Relaxed structures from a DFT study of interstitial Pd in SiC (P63mc)

They can include metastable forms and reference structures, such as a clean host or a free molecule. Learned potentials proposed many of the starting structures, and made any amorphous part.

A periodic cell (C48PdSi48, charge +1, net moment 1 μB), relaxed in HSE06:
97
Lattice="0 0 10.0772 9.2335 5.3309 0 0 10.6619 0" pbc="T T T"
Si 7.697 7.987 0.003
C 4.601 2.693 1.832
C 7.754 13.367 1.814
C 0.009 0.015 1.873
C 1.516 2.684 1.858
C 3.067 5.334 1.876
C 6.161 5.326 1.881
C 1.545 7.999 1.878
C 4.616 7.96 1.86
C 7.69 7.994 1.886
C 3.073 10.658 1.874
C 6.164 10.676 1.875
C 9.229 10.667 1.882
Si 6.211 12.542 2.394
Si 3.039 1.804 2.467
Si 1.53 4.45 2.507
Si 4.608 4.456 2.489
Si 7.713 4.46 2.502
Si 0.006 7.114 2.497
Si 3.07 7.101 2.507
Si 6.157 7.096 2.509
Si 9.232 7.115 2.505
Si 4.609 9.714 2.463
Si 1.533 9.774 2.496
Si 7.692 9.773 2.497
Pd 4.884 11.566 4.21
C 6.265 12.923 4.254
C 0.011 1.777 4.4
C 2.969 1.833 4.386
C 1.527 4.452 4.404
C 4.593 4.544 4.39
C 7.733 4.509 4.401
C 3.051 7.095 4.402
C 6.159 7.093 4.407
C 4.553 9.579 4.404
C 7.759 9.707 4.399
C 1.498 9.752 4.393
C 9.232 12.436 4.398
Si 0.009 0.029 5.034
Si 1.494 2.693 5.043
Si 0.008 5.339 5.036
Si 6.177 5.341 5.028
Si 3.035 5.354 5.034
Si 7.715 7.933 5.035
Si 1.533 7.984 5.03
Si 4.537 2.888 5.13
Si 4.599 7.89 5.066
Si 2.959 10.595 5.093
Si 7.783 13.423 5.054
Si 6.245 10.244 5.202
C 0.005 0.003 6.917
C 1.528 2.668 6.925
C 0.002 5.327 6.917
C 3.068 5.327 6.918
C 6.16 5.325 6.915
C 1.542 7.991 6.913
C 4.615 7.966 6.943
C 7.694 7.98 6.923
C 3.064 10.649 6.941
C 7.706 13.329 6.927
C 4.609 2.687 6.96
C 6.175 10.609 6.988
Si 4.614 11.543 7.539
Si 1.529 0.896 7.565
Si 3.052 3.564 7.571
Si 6.171 3.562 7.559
Si 1.537 6.218 7.556
Si 4.614 6.192 7.562
Si 7.699 6.207 7.558
Si 6.158 8.826 7.608
Si 0.018 8.891 7.551
Si 3.078 8.863 7.565
Si 9.225 8.884 7.557
Si 7.716 11.549 7.556
C 1.541 0.897 9.447
C 3.062 3.562 9.443
C 1.536 6.222 9.445
C 4.617 6.199 9.445
C 7.697 6.216 9.447
C 0.024 8.899 9.428
C 3.085 8.878 9.449
C 9.221 8.889 9.443
C 4.618 11.55 9.431
C 7.702 11.557 9.439
C 6.165 14.218 9.439
C 6.155 8.867 9.475
Si 4.607 2.677 10.037
Si 7.723 13.344 10.029
Si 0.006 0.005 10.066
Si 1.525 2.675 10.059
Si 3.07 5.33 10.069
Si 6.16 5.325 10.071
Si 1.543 7.997 10.068
Si 4.613 7.97 10.064
Si 3.077 10.66 10.06
Si 6.161 10.662 10.057
Si 9.231 10.664 10.069

A periodic cell (C48PdSi48), relaxed in HSE06:
97
Lattice="0 0 10.0772 9.2335 5.3309 0 0 10.6619 0" pbc="T T T"
Si 6.17 5.32 0.008
Si 7.713 7.983 0
Si 4.619 13.313 -0.001
C 1.542 2.584 1.828
C 9.2 10.653 1.837
C 3.068 5.3 1.882
C 6.16 5.321 1.891
C 1.548 7.989 1.872
C 4.661 8.004 1.862
C 7.711 7.979 1.887
C 3.084 10.641 1.883
C 6.152 10.657 1.878
C 4.615 13.313 1.887
C 7.673 13.324 1.859
C 9.23 15.965 1.878
Si 0.005 1.741 2.52
Si 1.454 4.326 2.452
Si 4.615 4.43 2.505
Si 3.138 7.13 2.475
Si 6.174 7.097 2.518
Si 1.539 9.759 2.502
Si 4.625 9.769 2.518
Si 7.681 9.759 2.504
Si 3.08 12.415 2.509
Si 6.151 12.428 2.514
Si 9.197 12.443 2.482
Si 7.693 15.085 2.514
Pd 1.714 6.017 4.193
C 1.151 4.118 4.281
C 4.725 4.393 4.403
C 9.218 7.022 4.413
C 6.189 7.093 4.413
C 3.26 7.269 4.411
C 7.564 9.736 4.396
C 1.542 9.801 4.397
C 4.618 9.797 4.411
C 3.087 12.416 4.406
C 6.144 12.432 4.407
C 9.126 12.48 4.39
C 7.706 15.074 4.407
Si 1.521 2.567 5.044
Si 6.224 5.326 5.036
Si 7.714 7.963 5.024
Si 3.09 10.654 5.03
Si 6.113 10.676 5.035
Si 4.619 13.296 5.036
Si 7.659 13.323 5.041
Si 9.222 15.954 5.035
Si 1.529 8.107 5.087
Si 4.717 8.055 5.068
Si 9.045 10.537 5.075
Si 3.471 5.409 5.199
C 1.553 2.637 6.932
C 6.177 5.324 6.928
C 1.55 7.997 6.943
C 7.712 7.98 6.917
C 0.008 10.638 6.923
C 3.089 10.645 6.919
C 9.219 10.634 6.936
C 6.159 10.658 6.923
C 4.626 13.311 6.922
C 7.693 13.319 6.927
C 3.145 5.32 7
C 4.655 8 6.951
Si 1.548 6.202 7.529
Si 0.014 3.524 7.558
Si 3.094 3.523 7.563
Si 4.672 6.231 7.608
Si 7.716 6.207 7.559
Si 3.104 8.878 7.564
Si 6.189 8.887 7.564
Si 1.549 11.52 7.553
Si 4.623 11.537 7.559
Si 7.69 11.546 7.558
Si 6.16 14.207 7.558
Si 9.231 14.203 7.566
C 0.014 3.532 9.443
C 3.084 3.531 9.448
C 1.545 6.203 9.43
C 0.001 8.867 9.45
C 6.185 8.883 9.449
C 1.547 11.511 9.434
C 4.621 11.538 9.45
C 7.69 11.546 9.438
C 6.153 14.211 9.447
C 4.64 6.217 9.48
C 7.707 6.207 9.451
C 3.096 8.869 9.451
Si 1.547 2.622 10.045
Si 9.226 10.651 10.046
Si 3.083 5.312 10.07
Si 1.547 7.981 10.063
Si 4.646 7.999 10.068
Si 0.006 10.64 10.072
Si 3.086 10.643 10.074
Si 6.162 10.656 10.073
Si 7.687 13.318 10.061

A periodic cell (C48PdSi48, charge +4), relaxed in HSE06:
97
Lattice="0 0 10.0772 9.2335 5.3309 0 0 10.6619 0" pbc="T T T"
C 4.749 2.751 1.83
C 1.539 7.851 1.836
C 7.56 8.083 1.836
C 0.01 0.016 1.91
C 1.531 2.668 1.907
C 3.087 5.309 1.893
C 6.184 5.364 1.894
C 4.584 8.013 1.893
C 9.224 10.638 1.892
C 3.07 10.669 1.908
C 6.133 10.695 1.893
C 7.728 13.348 1.894
Si 3.326 1.927 2.431
Si 8.99 7.265 2.424
Si 1.543 9.498 2.427
Si 4.651 4.496 2.526
Si 3.099 7.066 2.527
Si 6.1 7.125 2.528
Si 7.66 9.828 2.526
Si 9.212 12.396 2.528
Si 6.211 12.455 2.526
Si 7.676 4.441 2.568
Si 1.54 4.478 2.566
Si 4.641 9.77 2.566
Pd 1.538 0.898 3.204
C 0.016 1.78 4.416
C 3.063 1.776 4.416
C 7.675 4.44 4.438
C 1.54 4.475 4.438
C 4.613 4.452 4.412
C 3.08 7.122 4.415
C 6.155 7.114 4.416
C 1.542 9.798 4.414
C 4.638 9.771 4.438
C 7.699 9.783 4.415
C 6.154 12.444 4.411
C 9.231 12.449 4.416
Si 4.668 2.704 5.059
Si 1.539 2.764 5.129
Si 3.087 5.348 5.064
Si 6.145 5.346 5.064
Si 9.157 5.295 5.131
Si 1.537 7.947 5.059
Si 4.617 7.995 5.065
Si 7.644 8.033 5.056
Si 3.156 10.625 5.128
Si 6.167 10.675 5.064
Si 9.224 10.676 5.065
Si 7.694 13.324 5.064
C 4.611 2.67 6.928
C 3.086 5.341 6.938
C 6.155 5.345 6.937
C 1.54 8.014 6.928
C 4.615 8.002 6.938
C 7.704 8.001 6.927
C 6.16 10.677 6.937
C 9.23 10.67 6.938
C 7.699 13.332 6.937
C 1.54 2.68 6.965
C 9.231 5.337 6.965
C 3.084 10.668 6.964
Si 1.542 0.898 7.563
Si 3.087 3.573 7.573
Si 6.171 3.571 7.553
Si 1.541 6.214 7.553
Si 4.619 6.229 7.576
Si 7.685 6.23 7.574
Si 3.084 8.884 7.574
Si 6.145 8.902 7.552
Si 9.229 8.903 7.574
Si 4.631 11.561 7.573
Si 7.697 11.56 7.576
Si 9.23 14.214 7.574
C 6.179 3.576 9.438
C 1.542 6.207 9.438
C 6.139 8.906 9.438
C 1.543 0.899 9.452
C 3.086 3.56 9.468
C 4.62 6.229 9.469
C 7.7 6.237 9.469
C 0.01 8.894 9.469
C 3.074 8.893 9.47
C 9.231 8.89 9.47
C 4.619 11.567 9.468
C 7.697 11.561 9.469
Si 0.014 0.017 10.039
Si 1.542 2.664 10.038
Si 4.653 2.695 10.021
Si 1.541 7.967 10.023
Si 7.662 8.026 10.023
Si 3.07 10.678 10.039
Si -0.001 5.337 10.074
Si 3.082 5.338 10.075
Si 6.16 5.345 10.074
Si 4.614 8.006 10.074
Si 6.156 10.676 10.074
Si 7.701 13.338 10.074

A periodic cell (C48PdSi48, charge +2, net moment 2 μB), relaxed in HSE06:
97
Lattice="0 0 10.0772 9.2335 5.3309 0 0 10.6619 0" pbc="T T T"
C 4.729 2.73 1.835
C 1.537 7.865 1.837
C 7.58 8.061 1.837
C 1.536 2.696 1.871
C 3.087 5.31 1.889
C 6.167 5.349 1.889
C 9.204 5.314 1.872
C 4.593 7.996 1.889
C 3.104 10.644 1.871
C 9.221 10.641 1.889
C 6.142 10.68 1.889
C 7.716 13.328 1.889
Si 3.279 1.892 2.425
Si 9.028 7.223 2.425
Si 1.536 9.539 2.427
Si 7.676 4.432 2.536
Si 1.537 4.46 2.536
Si 4.64 4.476 2.523
Si 3.092 7.067 2.523
Si 6.11 7.112 2.523
Si 4.631 9.762 2.536
Si 7.666 9.807 2.523
Si 6.197 12.442 2.523
Si 9.214 12.397 2.523
Pd 1.538 0.889 3.286
C 4.62 4.446 4.411
C 7.676 4.432 4.423
C 1.538 4.46 4.423
C 3.078 7.101 4.412
C 6.148 7.109 4.413
C 4.632 9.763 4.422
C 7.689 9.777 4.412
C 6.16 12.439 4.411
C 9.231 12.431 4.413
C 3.121 1.801 4.455
C 9.187 7.132 4.454
C 1.537 9.72 4.452
Si 3.087 5.332 5.048
Si 6.148 5.338 5.048
Si 4.612 7.986 5.048
Si 6.162 10.668 5.047
Si 9.223 10.662 5.048
Si 7.697 13.316 5.048
Si 1.538 2.74 5.113
Si 4.658 2.689 5.06
Si 9.167 5.292 5.113
Si 1.538 7.947 5.06
Si 7.651 8.02 5.059
Si 3.143 10.623 5.113
C 4.625 2.67 6.936
C 3.083 5.327 6.928
C 6.155 5.336 6.928
C 1.539 7.985 6.936
C 4.611 7.993 6.928
C 7.685 8.001 6.936
C 6.155 10.667 6.928
C 9.228 10.658 6.928
C 7.699 13.324 6.928
C 1.539 2.671 6.962
C 9.227 5.327 6.961
C 3.083 10.658 6.961
Si 1.539 0.888 7.566
Si 3.09 3.561 7.567
Si 6.172 3.562 7.554
Si 1.539 6.201 7.554
Si 4.617 6.219 7.563
Si 7.682 6.226 7.567
Si 0 8.87 7.567
Si 3.079 8.87 7.567
Si 6.14 8.893 7.554
Si 9.222 8.892 7.567
Si 7.695 11.55 7.563
Si 4.63 11.556 7.567
C 6.18 3.567 9.44
C 1.54 6.193 9.44
C 6.134 8.898 9.439
C 1.54 0.888 9.455
C 3.088 3.552 9.457
C 4.617 6.219 9.458
C 7.692 6.228 9.457
C 0.007 8.878 9.457
C 3.073 8.877 9.457
C 9.225 8.883 9.457
C 4.621 11.559 9.457
C 7.695 11.55 9.458
Si 0 -0.001 10.048
Si 1.539 2.665 10.047
Si 4.648 2.683 10.029
Si 1.539 7.96 10.03
Si 7.663 8.014 10.029
Si 3.078 10.661 10.047
Si 3.082 5.326 10.074
Si 6.157 5.337 10.074
Si 4.61 7.995 10.074
Si 6.153 10.668 10.074
Si 9.229 10.657 10.074
Si 7.701 13.326 10.074

A periodic cell (C48PdSi48, charge +3, net moment 1 μB), relaxed in DD-RSH-CAM:
97
Lattice="0 0 10.0772 9.2335 5.3309 0 0 10.6619 0" pbc="T T T"
Si 3.078 5.335 0.002
Si 6.152 10.673 0.001
C 4.745 2.749 1.838
C 1.534 7.865 1.838
C 7.569 8.072 1.838
C 1.533 2.666 1.909
C 3.079 5.31 1.896
C 9.184 5.312 1.856
C 6.164 5.363 1.891
C 4.583 8.011 1.892
C 9.222 10.637 1.893
C 3.07 10.672 1.908
C 6.132 10.687 1.896
C 7.719 13.332 1.892
Si 8.996 7.209 2.413
Si 1.501 9.532 2.415
Si 3.322 1.925 2.464
Si 7.662 4.433 2.541
Si 4.642 4.494 2.531
Si 3.091 7.073 2.526
Si 6.1 7.124 2.526
Si 7.662 9.816 2.525
Si 6.205 12.448 2.531
Si 9.212 12.397 2.527
Si 1.535 4.466 2.562
Si 4.627 9.771 2.561
Pd 1.551 0.906 3.23
C 0.009 1.782 4.426
C 7.679 4.442 4.426
C 1.544 4.473 4.437
C 4.624 4.462 4.418
C 0.006 7.119 4.415
C 3.084 7.123 4.415
C 6.16 7.121 4.415
C 1.54 9.793 4.424
C 4.638 9.776 4.437
C 7.702 9.786 4.415
C 6.169 12.449 4.418
C 3.137 1.82 4.46
Si 4.678 2.71 5.077
Si 1.563 2.754 5.122
Si 3.092 5.348 5.06
Si 9.164 5.3 5.123
Si 6.152 5.351 5.056
Si 1.544 7.964 5.052
Si 4.621 8 5.059
Si 7.662 8.031 5.051
Si 3.159 10.651 5.121
Si 6.17 10.679 5.06
Si 9.231 10.676 5.06
Si 7.702 13.328 5.056
C 4.63 2.682 6.949
C 3.087 5.34 6.937
C 6.158 5.347 6.932
C 1.545 8.012 6.926
C 4.616 8.003 6.936
C 7.704 8.007 6.926
C 6.16 10.678 6.937
C 9.232 10.671 6.936
C 7.702 13.333 6.932
C 1.546 2.68 6.965
C 9.23 5.337 6.964
C 3.087 10.673 6.965
Si 1.541 0.897 7.566
Si -0.001 3.571 7.572
Si 3.094 3.571 7.577
Si 6.178 3.575 7.561
Si 1.543 6.216 7.553
Si 4.62 6.23 7.572
Si 7.684 6.234 7.567
Si 0 8.88 7.567
Si 3.085 8.888 7.572
Si 6.148 8.903 7.552
Si 4.633 11.568 7.577
Si 7.698 11.56 7.572
C 6.181 3.577 9.445
C 1.54 6.206 9.44
C 6.136 8.905 9.439
C 1.53 0.892 9.456
C 3.084 3.557 9.473
C 4.614 6.229 9.466
C 7.688 6.239 9.455
C 0.006 8.882 9.455
C 3.072 8.893 9.468
C 9.23 8.888 9.468
C 4.615 11.567 9.472
C 7.694 11.556 9.466
Si 4.651 2.694 10.032
Si 9.221 5.333 10.032
Si 1.537 7.968 10.027
Si 7.661 8.022 10.027
Si 1.539 2.657 10.051
Si 6.154 5.347 10.075
Si 4.61 8.005 10.075
Si 3.064 10.679 10.051
Si 9.231 10.664 10.075
Si 7.7 13.331 10.075

A periodic cell (C48PdSi48, charge +2), relaxed in DD-RSH-CAM:
97
Lattice="0 0 10.0772 9.2335 5.3309 0 0 10.6619 0" pbc="T T T"
Si 0 5.341 0.014
Si 3.087 5.331 0.004
Si 6.17 5.338 -0.001
Si 1.544 7.979 0.004
Si 4.628 7.987 0.014
Si 7.684 8.005 0.003
Si 0.008 10.664 0
Si 6.163 10.666 0.002
C 4.703 13.374 1.786
C 1.552 2.684 1.865
C 0.004 5.339 1.899
C 3.087 5.334 1.896
C 6.172 5.343 1.887
C 1.552 7.979 1.881
C 4.628 7.992 1.899
C 7.689 8.013 1.88
C 0.009 10.663 1.897
C 3.104 10.659 1.863
C 6.166 10.666 1.894
C 7.715 13.333 1.886
Si 3.181 12.495 2.316
Si 1.542 4.453 2.502
Si 4.637 4.456 2.493
Si 0.007 7.112 2.515
Si 3.089 7.106 2.52
Si 6.165 7.111 2.516
Si 9.211 7.128 2.479
Si 1.55 9.74 2.479
Si 4.632 9.768 2.502
Si 7.7 9.78 2.52
Si 6.18 12.446 2.492
Si 7.698 15.105 2.504
C 3.439 12.64 4.17
Pd 1.845 1.066 4.324
C 1.526 4.532 4.409
C 4.624 4.478 4.401
C 3.078 7.109 4.42
C 6.162 7.098 4.412
C 9.124 7.129 4.409
C 1.51 9.663 4.408
C 4.691 9.714 4.408
C 7.699 9.77 4.42
C 6.193 12.422 4.401
C 9.228 12.445 4.412
C 7.651 15.077 4.403
Si 6.153 5.346 5.048
Si 7.709 13.315 5.048
Si 3.093 5.348 5.054
Si 1.526 7.928 5.077
Si 4.636 7.935 5.052
Si 7.631 8.017 5.077
Si 6.181 10.662 5.053
Si 9.192 10.708 5.052
Si 4.768 13.412 5.092
Si 9.106 15.917 5.109
Si 1.245 2.957 5.228
Si 3.187 10.263 5.226
C 3.082 5.335 6.931
C 6.159 5.335 6.926
C 1.54 7.983 6.95
C 4.621 7.986 6.935
C 7.686 8 6.95
C 6.163 10.659 6.929
C 9.228 10.666 6.936
C 4.626 13.33 6.943
C 7.701 13.323 6.926
C 1.509 2.701 7.008
C 3.096 10.616 7.007
C 9.221 15.982 6.951
Si 3.091 3.576 7.572
Si 1.539 6.207 7.579
Si 4.624 6.213 7.574
Si 7.683 6.225 7.583
Si 3.086 8.829 7.623
Si 0.001 8.867 7.583
Si 6.148 8.887 7.579
Si 9.19 8.916 7.624
Si 1.532 11.544 7.563
Si 4.645 11.547 7.571
Si 7.694 11.555 7.574
Si 6.181 14.228 7.563
C 3.094 3.56 9.448
C 1.547 11.552 9.448
C 4.633 11.558 9.448
C 6.197 14.237 9.43
C 1.545 6.209 9.461
C 4.626 6.217 9.462
C 7.705 6.229 9.464
C 0.018 8.885 9.463
C 3.086 8.864 9.483
C 6.151 8.891 9.461
C 9.221 8.898 9.484
C 7.701 11.557 9.462
Si 4.664 13.352 10.013
Si 1.542 2.678 10.053
Si 3.093 10.654 10.052
Si 7.71 13.333 10.076

A periodic cell (C48PdSi48, charge +1, net moment 1 μB), relaxed in DD-RSH-CAM:
97
Lattice="0 0 10.0772 9.2335 5.3309 0 0 10.6619 0" pbc="T T T"
Si 7.697 7.987 0.004
C 4.597 2.691 1.831
C 7.754 13.366 1.81
C 0.005 0.011 1.873
C 1.517 2.686 1.858
C 3.071 5.334 1.878
C 6.163 5.329 1.879
C 1.544 7.999 1.879
C 4.617 7.958 1.858
C 7.695 7.993 1.888
C 3.074 10.658 1.874
C 6.164 10.679 1.876
C 9.227 10.666 1.885
Si 6.21 12.544 2.394
Si 0.002 1.78 2.506
Si 3.037 1.802 2.47
Si 1.532 4.451 2.507
Si 4.612 4.453 2.488
Si 7.709 4.457 2.503
Si 0.005 7.114 2.498
Si 3.07 7.101 2.507
Si 6.159 7.098 2.51
Si 4.61 9.712 2.462
Si 1.533 9.775 2.495
Si 7.689 9.773 2.498
Pd 4.882 11.566 4.208
C 6.262 12.924 4.253
C 0.013 1.78 4.401
C 2.969 1.835 4.386
C 1.525 4.452 4.403
C 7.734 4.504 4.402
C 4.594 4.55 4.388
C 3.053 7.094 4.403
C 6.157 7.094 4.408
C 4.55 9.582 4.402
C 1.493 9.748 4.393
C 7.76 9.706 4.4
C 9.232 12.433 4.399
Si 0.007 0.031 5.033
Si 1.497 2.695 5.044
Si 0.008 5.338 5.04
Si 6.181 5.341 5.027
Si 3.033 5.353 5.035
Si 7.715 7.931 5.036
Si 1.533 7.981 5.03
Si 4.536 2.891 5.128
Si 4.599 7.895 5.064
Si 2.955 10.595 5.088
Si 7.78 13.418 5.055
Si 6.245 10.245 5.202
C 1.529 2.667 6.926
C 0.001 5.327 6.92
C 3.069 5.33 6.92
C 6.16 5.327 6.913
C 1.541 7.989 6.914
C 4.614 7.968 6.941
C 7.696 7.98 6.924
C 3.064 10.649 6.937
C 0.006 10.663 6.917
C 7.706 13.328 6.927
C 4.609 2.689 6.958
C 6.174 10.609 6.988
Si 4.612 11.545 7.537
Si 1.529 0.895 7.565
Si 3.052 3.567 7.57
Si 6.172 3.564 7.557
Si 1.536 6.218 7.559
Si 4.616 6.195 7.562
Si 7.7 6.206 7.558
Si 6.159 8.825 7.607
Si 0.017 8.89 7.551
Si 3.076 8.864 7.564
Si 9.227 8.883 7.559
Si 7.716 11.548 7.557
C 1.543 0.895 9.447
C 3.061 3.562 9.443
C 1.537 6.221 9.449
C 4.618 6.2 9.445
C 7.699 6.217 9.448
C 0.025 8.899 9.428
C 3.084 8.877 9.448
C 9.222 8.89 9.446
C 4.619 11.551 9.429
C 7.699 11.556 9.441
C 6.165 14.218 9.437
C 6.156 8.866 9.474
Si 4.607 2.676 10.035
Si 7.723 13.344 10.026
Si 0.008 0.006 10.065
Si 1.526 2.673 10.059
Si 3.071 5.331 10.07
Si 6.16 5.325 10.068
Si 1.544 7.997 10.069
Si 4.613 7.971 10.063
Si 3.08 10.659 10.06
Si 6.159 10.661 10.058
Si 9.23 10.665 10.071

A periodic cell (C48PdSi48), relaxed in DD-RSH-CAM:
97
Lattice="0 0 10.0772 9.2335 5.3309 0 0 10.6619 0" pbc="T T T"
Si 6.17 5.32 0.008
Si 7.713 7.983 0
C 1.543 2.585 1.828
C 9.201 10.654 1.838
C 3.068 5.3 1.882
C 6.161 5.321 1.891
C 1.548 7.988 1.873
C 4.661 8.004 1.861
C 7.712 7.98 1.887
C 3.084 10.641 1.883
C 6.152 10.656 1.878
C 4.615 13.313 1.887
C 7.673 13.324 1.859
C 9.23 15.965 1.878
Si 0.005 1.741 2.52
Si 1.455 4.326 2.452
Si 4.615 4.43 2.505
Si 3.139 7.13 2.476
Si 6.174 7.098 2.518
Si 1.54 9.759 2.503
Si 4.625 9.769 2.518
Si 7.682 9.759 2.505
Si 3.08 12.415 2.51
Si 6.151 12.428 2.514
Si 9.197 12.443 2.483
Si 7.693 15.085 2.514
Pd 1.715 6.013 4.194
C 1.147 4.115 4.279
C 4.724 4.394 4.403
C 9.218 7.022 4.414
C 6.188 7.094 4.413
C 3.259 7.271 4.41
C 7.564 9.736 4.397
C 1.542 9.801 4.398
C 4.617 9.796 4.412
C 3.087 12.416 4.406
C 6.144 12.433 4.408
C 9.126 12.481 4.391
C 7.705 15.075 4.407
Si 1.521 2.567 5.044
Si 6.223 5.326 5.036
Si 7.714 7.964 5.024
Si 3.09 10.654 5.03
Si 6.113 10.677 5.035
Si 4.619 13.296 5.036
Si 7.659 13.324 5.041
Si 9.221 15.954 5.034
Si 1.53 8.106 5.085
Si 4.716 8.055 5.068
Si 9.046 10.539 5.073
Si 3.468 5.41 5.197
C 1.553 2.637 6.932
C 6.176 5.323 6.928
C 1.55 7.996 6.942
C 7.712 7.98 6.917
C 0.008 10.637 6.923
C 3.089 10.645 6.919
C 9.22 10.633 6.935
C 6.159 10.658 6.923
C 4.626 13.311 6.922
C 7.693 13.318 6.927
C 3.144 5.321 7
C 4.655 8 6.95
Si 1.548 6.203 7.53
Si 0.014 3.525 7.557
Si 3.094 3.523 7.563
Si 4.671 6.231 7.607
Si 7.716 6.207 7.559
Si 3.103 8.878 7.564
Si 6.189 8.887 7.564
Si 1.549 11.521 7.553
Si 4.623 11.537 7.559
Si 7.69 11.546 7.558
Si 6.16 14.207 7.558
Si 9.231 14.202 7.565
C 0.014 3.533 9.444
C 3.085 3.531 9.448
C 1.546 6.203 9.431
C 6.185 8.883 9.449
C 1.547 11.512 9.434
C 4.621 11.538 9.45
C 7.691 11.546 9.438
C 6.153 14.211 9.447
C 4.64 6.217 9.479
C 7.707 6.207 9.451
C 0.002 8.867 9.45
C 3.096 8.869 9.451
Si 1.548 2.623 10.044
Si 9.227 10.651 10.047
Si 3.084 5.312 10.07
Si 1.547 7.981 10.064
Si 4.647 7.999 10.068
Si 0.006 10.64 10.072
Si 3.086 10.643 10.074
Si 6.162 10.656 10.073
Si 4.62 13.313 10.076
Si 7.688 13.318 10.061

A periodic cell (C48PdSi48, charge +4), relaxed in DD-RSH-CAM:
97
Lattice="0 0 10.0772 9.2335 5.3309 0 0 10.6619 0" pbc="T T T"
C 4.749 2.752 1.83
C 1.539 7.851 1.836
C 7.559 8.083 1.837
C 0.009 0.015 1.909
C 1.53 2.67 1.905
C 3.086 5.309 1.893
C 6.184 5.364 1.893
C 4.584 8.013 1.892
C 9.224 10.638 1.892
C 3.071 10.668 1.906
C 6.133 10.695 1.892
C 7.728 13.348 1.894
Si 3.325 1.926 2.432
Si 8.991 7.264 2.425
Si 1.543 9.499 2.429
Si 4.651 4.496 2.526
Si 3.099 7.066 2.527
Si 6.1 7.125 2.528
Si 7.66 9.827 2.526
Si 9.212 12.396 2.529
Si 6.21 12.455 2.526
Si 7.676 4.441 2.568
Si 1.54 4.478 2.567
Si 4.641 9.77 2.567
Pd 1.538 0.898 3.202
C 0.017 1.78 4.417
C 3.062 1.776 4.418
C 7.675 4.44 4.439
C 1.54 4.475 4.439
C 4.614 4.452 4.412
C 3.08 7.122 4.415
C 6.154 7.114 4.416
C 1.542 9.798 4.415
C 4.638 9.771 4.438
C 7.699 9.783 4.415
C 6.154 12.444 4.411
C 9.231 12.448 4.416
Si 4.669 2.705 5.058
Si 1.539 2.762 5.128
Si 3.087 5.347 5.065
Si 6.145 5.346 5.064
Si 9.158 5.296 5.13
Si 1.537 7.946 5.059
Si 4.617 7.995 5.065
Si 7.643 8.033 5.056
Si 3.155 10.626 5.127
Si 6.167 10.675 5.064
Si 9.225 10.675 5.065
Si 7.694 13.324 5.064
C 4.61 2.67 6.928
C 3.086 5.341 6.938
C 6.155 5.345 6.937
C 1.54 8.014 6.928
C 4.615 8.002 6.938
C 7.704 8.001 6.927
C 6.161 10.677 6.937
C 9.23 10.67 6.939
C 7.699 13.332 6.937
C 1.54 2.68 6.965
C 9.231 5.337 6.965
C 3.084 10.668 6.964
Si 1.542 0.898 7.562
Si 3.087 3.572 7.573
Si 6.171 3.571 7.553
Si 1.541 6.213 7.553
Si 4.619 6.23 7.576
Si 7.685 6.229 7.574
Si 3.084 8.884 7.573
Si 6.145 8.902 7.553
Si 9.229 8.903 7.573
Si 4.63 11.561 7.572
Si 7.697 11.56 7.576
Si 9.23 14.215 7.574
C 6.179 3.576 9.438
C 1.542 6.207 9.439
C 6.139 8.906 9.438
C 1.543 0.899 9.451
C 3.086 3.561 9.468
C 4.62 6.229 9.469
C 7.7 6.237 9.469
C 0.011 8.894 9.469
C 3.075 8.893 9.47
C 9.231 8.891 9.47
C 4.619 11.567 9.468
C 7.697 11.561 9.469
Si 0.015 0.017 10.038
Si 1.542 2.664 10.037
Si 4.653 2.695 10.021
Si 1.541 7.968 10.024
Si 7.663 8.026 10.024
Si 3.07 10.678 10.037
Si -0.001 5.337 10.074
Si 3.082 5.338 10.075
Si 6.16 5.345 10.074
Si 4.614 8.006 10.074
Si 6.156 10.676 10.074
Si 7.701 13.338 10.074
